Relaxed structures: Pm-3m HoRh(110) on F-43m CdTe(110)

2 cells of HoRh(110) on 1 of CdTe(110), with [1-10] along [1-10]; the film is strained by −3.3% and −3.3% in the plane and +3.6% along its normal. The learned potential PET-MAD placed the film on the substrate, for up to three pairs of terminations. DFT then relaxed up to 6 Å on each side of the interface, with the rest of the substrate held and the rest of the film rigid, and the same atoms of each slab alone.

The interface (10 Cd, 10 Ho, 10 Rh and 10 Te atoms), relaxed in r2SCAN+rVV10:
40
Lattice="4.6152 0 0 0 6.5269 0 0 0 48" pbc="T T F"
Te 4.613 5.041 7.229
Cd 2.304 3.733 8.035
Cd 4.614 6.459 9.649
Te 2.305 1.579 9.777
Cd 2.308 3.264 12.039
Te 0 4.895 12.039
Cd 0 0 14.347
Te 2.308 1.632 14.347
Cd 2.308 3.264 16.654
Te 0 4.895 16.654
Cd 0 0 18.962
Te 2.308 1.632 18.962
Cd 2.308 3.264 21.27
Te 0 4.895 21.27
Cd 0 0 23.577
Te 2.308 1.632 23.577
Cd 2.135 3.274 25.851
Te 4.465 4.947 25.905
Te 2.103 1.8 28.298
Cd 1.199 5.488 28.354
Ho 3.56 3.578 30.462
Ho 3.547 0.307 30.58
Rh 1.099 1.956 30.869
Rh 1.236 5.196 30.942
Rh 3.605 1.945 33.082
Ho 1.298 3.562 33.135
Rh 3.596 5.197 33.106
Ho 1.292 0.315 33.156
Ho 3.62 0.308 35.578
Rh 1.313 1.94 35.578
Ho 3.62 3.572 35.578
Rh 1.313 5.204 35.578
Ho 1.313 0.308 38.065
Ho 1.313 3.571 38.065
Rh 3.62 1.94 38.157
Rh 3.62 5.204 38.157
Rh 1.312 1.941 40.356
Rh 1.312 5.204 40.356
Ho 3.623 0.31 40.669
Ho 3.623 3.573 40.669

The strained slab of Pm-3m HoRh(110) alone (10 Ho and 10 Rh atoms), relaxed in r2SCAN+rVV10:
20
Lattice="4.6152 0 0 0 6.5269 0 0 0 24" pbc="T T F"
Ho 3.594 0.334 6.991
Ho 3.594 3.597 6.991
Rh 1.286 1.966 7.304
Rh 1.286 5.229 7.304
Ho 1.287 0.334 9.545
Rh 3.594 1.965 9.499
Ho 1.287 3.597 9.545
Rh 3.594 5.229 9.499
Ho 3.594 0.334 11.998
Rh 1.286 1.966 11.998
Ho 3.594 3.597 11.998
Rh 1.286 5.229 11.998
Ho 1.287 0.333 14.486
Ho 1.287 3.597 14.486
Rh 3.594 1.966 14.577
Rh 3.594 5.229 14.577
Rh 1.286 1.966 16.776
Rh 1.286 5.23 16.776
Ho 3.596 0.336 17.09
Ho 3.596 3.599 17.09
